Relaxed structures: F-43m CuBr(110) on F-43m AlAs(110)

1 cell of CuBr(110) on 1 of AlAs(110), with [1-10] along [1-10]; the film is strained by +0.8% and +0.8% in the plane and −1.0% along its normal. The learned potential PET-MAD placed the film on the substrate, for up to three pairs of terminations. DFT then relaxed up to 6 Å on each side of the interface, with the rest of the substrate held and the rest of the film rigid, and the same atoms of each slab alone.

The interface (9 Al, 9 As, 12 Br and 12 Cu atoms), relaxed in r2SCAN+rVV10:
42
Lattice="4.0073 0 0 0 5.6672 0 0 0 53.76" pbc="T T F"
As 2 4.08 6.881
Al 4.004 5.238 7.56
Al 2.004 2.849 9.003
As 4.007 1.425 9.116
As 2.005 4.222 11.079
Al 0.002 5.653 11.119
As 0 1.417 13.102
Al 2.004 2.834 13.102
Al 0 0 15.106
As 2.004 4.25 15.106
As 0 1.417 17.109
Al 2.004 2.834 17.109
Al 4.004 0.001 19.113
As 2 4.25 19.107
As 4 1.433 21.12
Al 1.996 2.852 21.125
Al 3.996 5.529 22.981
As 1.992 4.192 23.158
Cu 1.982 2.748 24.933
Br 3.986 1.179 25.152
Br 1.958 3.899 27.133
Cu 3.961 5.274 27.05
Br 3.947 1.055 29.045
Cu 1.942 2.433 29.085
Br 1.938 3.905 31.029
Cu 3.943 5.295 31.028
Br 3.941 1.071 32.998
Cu 1.939 2.462 32.997
Br 1.938 3.905 34.967
Cu 3.943 5.295 34.966
Br 3.941 1.071 36.936
Cu 1.939 2.462 36.935
Br 1.938 3.905 38.905
Cu 3.943 5.295 38.904
Br 3.941 1.071 40.874
Cu 1.939 2.462 40.873
Br 1.942 4.07 42.695
Cu 3.948 5.425 43.09
Br 3.953 1.441 44.782
Cu 1.952 3.03 44.874
Cu 3.957 4.786 45.637
Br 1.953 4.266 46.885

The strained slab of F-43m CuBr(110) alone (12 Br and 12 Cu atoms), relaxed in r2SCAN+rVV10:
24
Lattice="4.0073 0 0 0 5.6672 0 0 0 35.84" pbc="T T F"
Br 3.875 1.396 7.011
Cu 1.851 2.112 8.13
Cu 0.377 0.188 8.986
Br 2.227 4.286 9.115
Cu 1.883 2.554 10.722
Br 3.93 1.233 11.144
Br 1.929 3.909 12.973
Cu 3.935 5.3 12.972
Br 3.933 1.076 14.942
Cu 1.931 2.466 14.941
Br 1.929 3.909 16.911
Cu 3.935 5.3 16.91
Br 3.933 1.076 18.88
Cu 1.931 2.466 18.879
Br 1.929 3.909 20.849
Cu 3.935 5.3 20.848
Br 3.933 1.076 22.819
Cu 1.931 2.466 22.817
Br 1.933 4.075 24.64
Cu 3.939 5.43 25.035
Br 3.944 1.446 26.727
Cu 1.944 3.035 26.819
Cu 3.949 4.791 27.581
Br 1.944 4.271 28.829
